Relaxed surfaces of Ba2AlTe2Sb (Pnma)

Miller indices refer to the conventional cell with roughly a = 9.8 Å, b = 4.6 Å, c = 18.9 Å. A slab's termination, or an adsorbate's site, needn't be the most stable one. Unless it was free, the lattice is the bulk crystal's, which may come from another functional.

A (001) slab (4 Al, 8 Ba, 4 Sb and 8 Te atoms), relaxed in r2SCAN+rVV10 with the first 11 atoms held:
24
Lattice="4.6176 0 0 0 9.8235 0 0 0 33.3165" pbc="T T F"
Ba 3.463 2.581 12.542
Ba 1.154 7.242 14.169
Te 1.154 1.166 14.724
Sb 3.463 4.856 15.298
Al 1.154 3.567 15.915
Ba 3.463 0.748 17.402
Te 1.154 7.971 17.659
Te 1.154 3.059 18.554
Ba 3.463 5.66 18.811
Al 1.154 8.479 20.298
Sb 3.463 9.768 20.914
Te 3.463 6.77 8.125
Ba 1.154 4.157 8.251
Te 3.463 1.812 8.93
Ba 1.154 9.126 9.383
Al 3.463 6.276 10.766
Sb 1.154 5.018 11.518
Te 3.463 8.657 11.996
Te 1.154 6.067 21.463
Ba 1.154 2.387 22.045
Ba 3.463 7.402 23.642
Te 3.463 3.713 24.243
Al 3.463 1.263 24.921
Sb 1.154 9.733 25.015

A (101) slab (8 Al, 16 Ba, 8 Sb and 16 Te atoms), relaxed in r2SCAN+rVV10:
48
Lattice="4.6176 0 0 0 21.3922 0 0 0 35.6394" pbc="T T F"
Ba 3.463 9.853 8.44
Te 1.154 12.089 9.299
Te 1.154 7.728 9.585
Te 1.154 16.276 10.828
Al 1.154 10.032 11.117
Ba 3.463 13.709 11.524
Ba 3.463 18.815 11.455
Ba 3.463 6.538 12.005
Sb 3.463 10.162 12.468
Te 3.463 3.276 12.569
Sb 1.154 20.95 12.625
Al 3.463 0.788 13.352
Al 1.154 16.301 13.514
Te 1.154 13.668 14.13
Sb 1.154 6.889 14.48
Sb 3.463 17.353 14.51
Ba 1.154 3.306 15.131
Ba 1.154 10.314 15.213
Al 3.463 6.811 15.897
Ba 1.154 19.61 15.989
Te 3.463 0.782 16.091
Ba 3.463 14.601 16.645
Te 3.463 9.009 17.435
Te 3.463 4.704 17.474
Te 1.154 12.383 18.204
Te 1.154 16.688 18.165
Ba 1.154 6.791 18.994
Te 1.154 20.61 19.549
Ba 3.463 1.782 19.65
Al 1.154 14.581 19.742
Ba 3.463 11.079 20.426
Ba 3.463 18.086 20.509
Sb 1.154 4.039 21.129
Sb 3.463 14.504 21.16
Te 3.463 7.724 21.509
Al 3.463 5.091 22.125
Al 1.154 20.605 22.287
Sb 3.463 0.443 23.014
Te 1.154 18.117 23.071
Sb 1.154 11.23 23.171
Ba 1.154 14.855 23.634
Ba 1.154 7.683 24.116
Ba 1.154 2.578 24.185
Al 3.463 11.36 24.522
Te 3.463 5.116 24.812
Te 3.463 13.664 26.055
Te 3.463 9.303 26.34
Ba 1.154 11.539 27.199

A (100) slab (8 Al, 16 Ba, 8 Sb and 16 Te atoms), relaxed in r2SCAN+rVV10:
48
Lattice="4.6176 0 0 0 19.0033 0 0 0 38.862" pbc="T T F"
Te 1.154 10.763 8.338
Ba 3.463 13.201 8.299
Te 1.154 14.78 10.07
Ba 3.463 8.816 10.189
Al 1.154 12.139 10.771
Sb 1.154 7.482 12.133
Sb 3.463 11.7 12.065
Ba 3.463 15.253 12.805
Te 1.154 17.804 13.31
Al 3.463 6.697 13.364
Te 3.463 4.159 13.833
Ba 1.154 10.248 14.483
Ba 3.463 0.908 14.848
Te 1.154 13.907 15.015
Te 3.463 8.031 15.731
Al 1.154 16.551 15.686
Ba 1.154 5.291 16.13
Sb 3.463 17.088 17.015
Sb 1.154 1.868 17.225
Ba 3.463 13.595 17.668
Te 1.154 10.886 18
Al 3.463 2.556 18.449
Te 3.463 5.182 18.841
Ba 3.463 8.648 19.391
Ba 1.154 18.149 19.471
Te 1.154 14.683 20.021
Al 1.154 12.058 20.413
Te 3.463 1.384 20.862
Ba 1.154 4.093 21.194
Sb 3.463 11.37 21.637
Sb 1.154 7.586 21.847
Ba 3.463 14.792 22.732
Te 1.154 17.533 23.131
Al 3.463 7.049 23.176
Te 3.463 4.406 23.847
Ba 1.154 10.41 24.014
Ba 3.463 0.746 24.379
Te 1.154 13.661 25.029
Al 1.154 16.198 25.498
Te 3.463 8.302 25.552
Ba 1.154 5.751 26.057
Sb 3.463 16.984 26.729
Sb 1.154 2.198 26.797
Al 3.463 2.638 28.092
Ba 1.154 18.318 28.673
Te 3.463 5.278 28.792
Te 3.463 1.261 30.524
Ba 1.154 3.7 30.563

A (102) slab (16 Al, 32 Ba, 16 Sb and 32 Te atoms), relaxed in r2SCAN+rVV10 with the first 38 atoms held:
96
Lattice="9.2351 0 0 0 27.3337 0 0 0 29.5279" pbc="T T F"
Sb 3.463 14.977 12.328
Sb 8.081 14.977 12.328
Ba 1.154 24.913 12.553
Ba 5.772 24.913 12.553
Ba 1.154 6.785 12.736
Ba 5.772 6.785 12.736
Ba 3.463 11.426 12.728
Ba 8.081 11.426 12.728
Te 1.154 18.858 12.796
Te 5.772 18.858 12.796
Te 3.463 8.476 14.73
Te 8.081 8.476 14.73
Ba 1.154 15.908 14.798
Ba 5.772 15.908 14.798
Ba 3.463 20.548 14.79
Ba 8.081 20.548 14.79
Ba 3.463 2.421 14.973
Ba 8.081 2.421 14.973
Sb 1.154 12.356 15.198
Sb 5.772 12.356 15.198
Te 1.154 23.01 15.568
Te 5.772 23.01 15.568
Te 1.154 27.22 15.557
Te 5.772 27.22 15.557
Sb 1.154 4.921 15.82
Sb 5.772 4.921 15.82
Al 3.463 6.276 16.273
Al 8.081 6.276 16.273
Al 3.463 12.854 16.537
Al 8.081 12.854 16.537
Te 1.154 18.986 17.005
Te 5.772 18.986 17.005
Ba 1.154 9.336 17.164
Ba 5.772 9.336 17.164
Ba 3.463 25.059 17.191
Ba 8.081 25.059 17.191
Te 3.463 15.408 17.351
Te 8.081 15.408 17.351
Te 8.117 1.501 7.918
Sb 1.153 5.42 8.43
Sb 5.721 5.388 8.444
Ba 8.147 13.524 8.38
Ba 3.473 22.737 8.497
Ba 8.085 22.818 8.538
Ba 5.69 8.795 8.551
Te 1.196 15.899 8.693
Te 5.768 15.875 8.673
Te 1.141 20.27 8.811
Te 5.799 20.266 8.81
Sb 1.174 25.32 8.904
Sb 5.77 25.349 8.892
Al 8.103 26.778 9.423
Al 3.469 26.198 9.747
Al 8.071 5.839 9.763
Al 3.427 5.869 9.802
Ba 5.827 2.4 10.244
Te 5.762 11.922 10.196
Ba 3.476 17.867 10.23
Ba 8.089 17.874 10.238
Ba 1.098 2.425 10.298
Te 1.171 11.918 10.26
Te 3.34 8.407 10.742
Te 8.157 8.377 10.669
Al 1.223 14.463 10.924
Al 5.72 14.508 10.921
Al 1.156 21.081 11.326
Al 5.776 21.08 11.327
Sb 3.468 22.442 11.897
Sb 8.081 22.454 11.905
Te 8.087 0.103 12.045
Te 3.465 0.198 11.967
Te 3.475 4.273 12.083
Te 8.06 4.282 12.079
Al 1.161 21.548 17.831
Al 5.743 21.572 17.827
Al 5.848 0.702 18.129
Al 1.102 0.845 18.065
Sb 3.485 2.129 18.583
Sb 8.07 2.124 18.673
Te 3.462 7.141 18.833
Te 8.085 7.175 18.827
Te 3.464 11.395 18.826
Te 8.076 11.508 18.881
Ba 1.125 4.679 19.095
Ba 5.805 4.688 19.089
Ba 8.084 18.388 19.194
Sb 3.481 21.894 19.243
Sb 8.034 21.869 19.218
Ba 3.463 18.285 19.325
Ba 1.294 13.864 19.448
Ba 5.624 13.868 19.455
Te 5.83 25.823 19.658
Te 1.101 26.017 19.75
Ba 1.117 23.074 21.102
Ba 3.612 0.202 21.187
Te 3.441 15.735 21.446
